Relaxed structures from a DFT study of CH3N(CH)CHCN(CH3)CH3 adsorbed on Co(0001)

They can include metastable forms and reference structures, such as a clean host or a free molecule. Learned potentials proposed many of the starting structures, and made any amorphous part.

A slab (C6Co64H11N2, net moment 102 μB), relaxed in rev-vdW-DF2 with the first 32 atoms held:
83
Lattice="9.913 0 0 -4.9565 8.5849 0 0 0 25" pbc="T T F"
Co 0 1.431 6
Co 2.478 1.431 6
Co 4.957 1.431 6
Co 7.435 1.431 6
Co -1.239 3.577 6
Co 1.239 3.577 6
Co 3.717 3.577 6
Co 6.196 3.577 6
Co -2.478 5.723 6
Co 0 5.723 6
Co 2.478 5.723 6
Co 4.957 5.723 6
Co -3.717 7.87 6
Co -1.239 7.87 6
Co 1.239 7.87 6
Co 3.717 7.87 6
Co 1.239 0.715 8.001
Co 3.717 0.715 8.001
Co 6.196 0.715 8.001
Co 8.674 0.715 8.001
Co 0 2.862 8.001
Co 2.478 2.862 8.001
Co 4.957 2.862 8.001
Co 7.435 2.862 8.001
Co -1.239 5.008 8.001
Co 1.239 5.008 8.001
Co 3.717 5.008 8.001
Co 6.196 5.008 8.001
Co -2.478 7.154 8.001
Co 0 7.154 8.001
Co 2.478 7.154 8.001
Co 4.957 7.154 8.001
Co -0.001 1.411 10.049
Co 2.476 1.417 10.049
Co 4.959 1.431 10.021
Co 7.455 1.425 10.043
Co -1.237 3.572 10.02
Co 1.248 3.571 10.025
Co 3.721 3.573 10.035
Co 6.197 3.575 10.031
Co -2.478 5.727 10.027
Co 0.007 5.724 10.036
Co 2.488 5.716 10.025
Co 4.962 5.725 10.02
Co -1.241 7.876 10.038
Co 1.24 7.87 10.024
Co -3.716 7.863 10.084
Co 3.735 7.874 10.06
Co 6.2 0.742 11.938
Co 0.017 2.888 11.945
Co 2.46 7.128 11.935
Co 3.758 0.773 12.04
Co 2.489 2.869 11.972
Co 4.954 2.869 11.979
Co 7.427 2.882 11.961
Co -1.228 4.97 11.954
Co 1.25 4.999 11.967
Co 3.725 5.012 11.973
Co 6.187 5.004 11.959
Co -2.45 7.087 12.034
Co 0.019 7.125 11.991
Co 8.642 0.737 12.063
Co 1.263 0.75 12.052
Co 4.933 7.134 12.058
C -1.211 8.025 13.384
C -4.784 8.344 13.558
C 1.483 0.131 13.973
H -0.356 7.579 13.965
N -2.455 7.674 13.964
N 8.927 0.454 14.101
H 2.887 7.22 14.232
H -0.049 2.33 14.418
H 1.684 0.903 14.728
C 3.033 8.146 14.811
H 7.026 0.077 14.938
C -0.742 1.647 14.932
H -1.748 5.947 14.934
H 8.215 2.169 15.078
H -3.501 6.265 15.109
C -2.505 6.727 15.089
H 3.446 7.875 15.802
H -0.325 1.362 15.917
H -2.317 7.259 16.038

A slab (C6Co64H11N2, net moment 101.8 μB), relaxed in rev-vdW-DF2 with the first 32 atoms held:
83
Lattice="9.913 0 0 -4.9565 8.5849 0 0 0 25" pbc="T T F"
Co 0 1.431 6
Co 2.478 1.431 6
Co 4.957 1.431 6
Co 7.435 1.431 6
Co -1.239 3.577 6
Co 1.239 3.577 6
Co 3.717 3.577 6
Co 6.196 3.577 6
Co -2.478 5.723 6
Co 0 5.723 6
Co 2.478 5.723 6
Co 4.957 5.723 6
Co -3.717 7.87 6
Co -1.239 7.87 6
Co 1.239 7.87 6
Co 3.717 7.87 6
Co 1.239 0.715 8.001
Co 3.717 0.715 8.001
Co 6.196 0.715 8.001
Co 8.674 0.715 8.001
Co 0 2.862 8.001
Co 2.478 2.862 8.001
Co 4.957 2.862 8.001
Co 7.435 2.862 8.001
Co -1.239 5.008 8.001
Co 1.239 5.008 8.001
Co 3.717 5.008 8.001
Co 6.196 5.008 8.001
Co -2.478 7.154 8.001
Co 0 7.154 8.001
Co 2.478 7.154 8.001
Co 4.957 7.154 8.001
Co 0.003 1.427 10.021
Co 2.484 1.425 10.023
Co 4.96 1.428 10.027
Co 7.435 1.427 10.028
Co -1.236 3.583 10.029
Co 1.246 3.57 10.02
Co 3.727 3.57 10.021
Co 6.201 3.592 10.033
Co -0.003 5.714 10.037
Co 2.485 5.722 10.01
Co 4.978 5.731 10.05
Co -1.249 7.864 10.048
Co 1.241 7.869 10.023
Co 3.736 7.86 10.037
Co -2.474 5.732 10.092
Co -3.712 7.85 10.056
Co 1.278 4.983 11.946
Co 3.696 4.976 11.933
Co 2.468 7.151 11.939
Co 1.254 0.742 11.951
Co 3.714 0.745 11.972
Co 6.192 0.718 11.964
Co 8.667 0.728 11.952
Co 0.018 2.844 11.956
Co 7.434 2.832 11.951
Co 2.484 2.856 11.963
Co 4.959 2.856 11.968
Co 0.03 7.153 11.983
Co -1.186 4.948 12.056
Co 6.183 4.954 12.079
Co 4.908 7.165 12.053
Co -2.473 7.229 12.248
C -1.169 6.473 13.406
C -3.66 6.399 13.512
N -1.632 5.245 13.988
C 6.841 5.176 13.993
H -0.353 6.939 14.019
N 5.079 7.007 14.107
H 4.024 5.182 14.319
H 1.123 0.272 14.351
H 6.425 4.528 14.77
H 0.168 4.696 14.903
C 4.203 6.114 14.88
C -4.55 8.223 14.893
H 9.382 0.193 15.043
H 3.239 6.617 15.042
H -1.171 3.541 15.123
C -0.91 4.608 15.092
H 4.66 5.872 15.86
H -4.114 7.946 15.874
H -1.176 5.09 16.049

A slab (C6Co64H11N2, net moment 102.9 μB), relaxed in rev-vdW-DF2 with the first 32 atoms held:
83
Lattice="9.913 0 0 -4.9565 8.5849 0 0 0 25" pbc="T T F"
Co 0 1.431 6
Co 2.478 1.431 6
Co 4.957 1.431 6
Co 7.435 1.431 6
Co -1.239 3.577 6
Co 1.239 3.577 6
Co 3.717 3.577 6
Co 6.196 3.577 6
Co -2.478 5.723 6
Co 0 5.723 6
Co 2.478 5.723 6
Co 4.957 5.723 6
Co -3.717 7.87 6
Co -1.239 7.87 6
Co 1.239 7.87 6
Co 3.717 7.87 6
Co 1.239 0.715 8.001
Co 3.717 0.715 8.001
Co 6.196 0.715 8.001
Co 8.674 0.715 8.001
Co 0 2.862 8.001
Co 2.478 2.862 8.001
Co 4.957 2.862 8.001
Co 7.435 2.862 8.001
Co -1.239 5.008 8.001
Co 1.239 5.008 8.001
Co 3.717 5.008 8.001
Co 6.196 5.008 8.001
Co -2.478 7.154 8.001
Co 0 7.154 8.001
Co 2.478 7.154 8.001
Co 4.957 7.154 8.001
Co 0.006 1.434 10.027
Co 2.481 1.429 10.025
Co 4.961 1.422 10.034
Co 7.434 1.432 10.048
Co -1.236 3.573 10.028
Co 1.241 3.575 10.038
Co 3.718 3.589 10.018
Co 6.209 3.58 10.041
Co -2.47 5.719 10.022
Co 0.01 5.721 10.037
Co 2.493 5.715 10.05
Co -3.729 7.856 10.046
Co -1.234 7.866 10.028
Co 1.244 7.874 10.049
Co 3.733 7.858 10.043
Co 4.954 5.727 10.072
Co 4.958 2.822 11.949
Co -2.458 7.157 11.946
Co 1.24 0.73 11.96
Co 3.692 0.705 11.966
Co 6.189 0.706 12.026
Co 8.694 0.726 11.952
Co -0.012 2.865 11.978
Co 2.487 2.859 11.964
Co -1.246 4.998 11.967
Co 1.255 4.999 11.981
Co 6.21 5.03 12.01
Co -0.008 7.138 11.98
Co 2.462 7.148 11.954
Co 7.427 2.861 12.051
Co 3.756 4.95 12.074
Co 4.946 7.189 12.089
C 6.091 2.346 13.44
C 5.066 5.216 13.634
H 6.271 1.273 13.797
N 4.919 6.639 14.085
H 2.815 6.495 14.282
H -2.908 6.882 14.375
N 5.817 3.053 14.621
C 5.409 4.351 14.677
C 3.675 6.901 14.838
C -3.851 7.174 14.861
H -3.921 8.271 14.885
H 3.553 7.987 14.964
H 5.407 4.739 15.7
H 3.712 6.416 15.834
H 5.167 1.536 15.939
H 6.935 1.831 15.92
C 5.947 2.312 15.879
H -3.857 6.789 15.9
H 5.841 2.992 16.731
